Relaxed point defects in LaY3Se4 (P63/mmc)

Each is one defect in a periodic cell, named by the atoms that it adds and removes. Nearby atoms may have rearranged, and its site needn't be the most stable one. Unless it was free, the lattice is the bulk crystal's, which may come from another functional.

One Y vacancy (La8Se32Y23), relaxed in r2SCAN+rVV10:
63
Lattice="-8.1614 0 0 4.0807 -7.068 0 0 0 27.4696" pbc="T T T"
Y -2.04 -3.534 0
Y 2.04 -3.534 0
Y -4.081 0 0
Se -4.081 -4.711 1.633
Se -6.12 -1.178 1.633
Se -2.041 -1.178 1.633
Se 0 -4.712 1.651
Y -2.052 -5.897 3.286
Y 2.052 -5.897 3.286
Y 0 -2.343 3.286
Y -4.081 -2.356 3.364
Se 0 -7.047 4.914
Se -2.022 -3.545 4.914
Se 2.022 -3.545 4.914
Se 0 0 4.919
La -4.081 -4.706 6.85
La -6.116 -1.181 6.85
La -2.045 -1.181 6.85
La 0 -4.712 6.868
Se -6.118 -3.532 8.804
Se -2.043 -3.532 8.804
Se -4.081 -0.003 8.804
Se 0 0 8.791
Y -2.044 -5.892 10.425
Y 2.044 -5.892 10.425
Y -4.081 -2.356 10.43
Y 0 -2.352 10.425
Se -4.081 -4.711 12.083
Se 0 -4.712 12.079
Se -6.121 -1.178 12.083
Se -2.041 -1.178 12.083
Y -2.04 -3.534 13.735
Y 2.04 -3.534 13.735
Y -4.081 0 13.735
Y 0 0 13.735
Se -2.04 -5.89 15.387
Se 2.04 -5.89 15.387
Se -4.081 -2.356 15.39
Se 0 -2.357 15.387
Y -4.081 -4.716 17.045
Y 0 -4.712 17.04
Y -6.125 -1.176 17.045
Y -2.037 -1.176 17.045
Se 0 -7.064 18.665
Se -2.037 -3.536 18.665
Se 2.037 -3.536 18.665
Se 0 0 18.678
La -2.035 -5.887 20.62
La 2.035 -5.887 20.62
La -4.081 -2.356 20.601
La 0 -2.362 20.62
Se -6.102 -3.523 22.556
Se -2.059 -3.523 22.556
Se -4.081 -0.021 22.556
Se 0 0 22.551
Y 0 -4.712 24.105
Y -4.081 -4.725 24.184
Y -6.133 -1.171 24.184
Y -2.029 -1.171 24.184
Se -2.04 -5.89 25.836
Se 2.04 -5.89 25.836
Se -4.081 -2.356 25.818
Se 0 -2.357 25.836

One Se vacancy (La8Se31Y24), relaxed in r2SCAN+rVV10:
63
Lattice="-8.1614 0 0 4.0807 -7.068 0 0 0 27.4696" pbc="T T T"
Y -4.081 0 0.028
Y -4.081 -6.968 0.057
Y -6.034 -3.584 0.057
Y -2.127 -3.584 0.057
Se 0 -4.696 1.648
Se -6.135 -1.186 1.648
Se -2.027 -1.186 1.648
Y -2.06 -5.878 3.26
Y 2.06 -5.878 3.26
Y -4.081 -2.379 3.26
Y 0 -2.356 3.321
Se -4.081 0 4.849
Se -4.081 -7.056 4.903
Se -6.111 -3.54 4.903
Se -2.051 -3.54 4.903
La -4.081 -4.712 6.837
La 0 -4.709 6.817
La -6.123 -1.179 6.817
La -2.038 -1.179 6.817
Se -2.04 -3.534 8.783
Se 2.04 -3.534 8.783
Se -4.081 0 8.778
Se 0 0 8.783
Y -2.041 -5.89 10.42
Y 2.041 -5.89 10.42
Y -4.081 -2.356 10.42
Y 0 -2.356 10.405
Se -4.081 -4.712 12.058
Se 0 -4.706 12.071
Se -6.126 -1.181 12.071
Se -2.035 -1.181 12.071
Y -4.081 -7.053 13.712
Y -6.108 -3.541 13.712
Y -2.053 -3.541 13.712
Y -4.081 0 13.715
Se -2.039 -5.891 15.387
Se 2.039 -5.891 15.387
Se -4.081 -2.354 15.387
Se 0 -2.356 15.379
Y -4.081 -4.712 17.058
Y 0 -4.715 17.061
Y -6.118 -1.176 17.061
Y -2.043 -1.176 17.061
Se -2.04 -3.534 18.67
Se 2.04 -3.534 18.67
Se -4.081 0 18.67
Se 0 0 18.67
La -2.039 -5.891 20.606
La 2.039 -5.891 20.606
La -4.081 -2.355 20.606
La 0 -2.356 20.604
Se -4.081 -7.065 22.566
Se -6.118 -3.536 22.566
Se -2.043 -3.536 22.566
Se -4.081 0 22.559
Y -4.081 -4.712 24.226
Y 0 -4.71 24.197
Y -6.123 -1.179 24.197
Y -2.039 -1.179 24.197
Se -2.023 -5.9 25.824
Se 2.023 -5.9 25.824
Se -4.081 -2.337 25.824
Se 0 -2.356 25.932
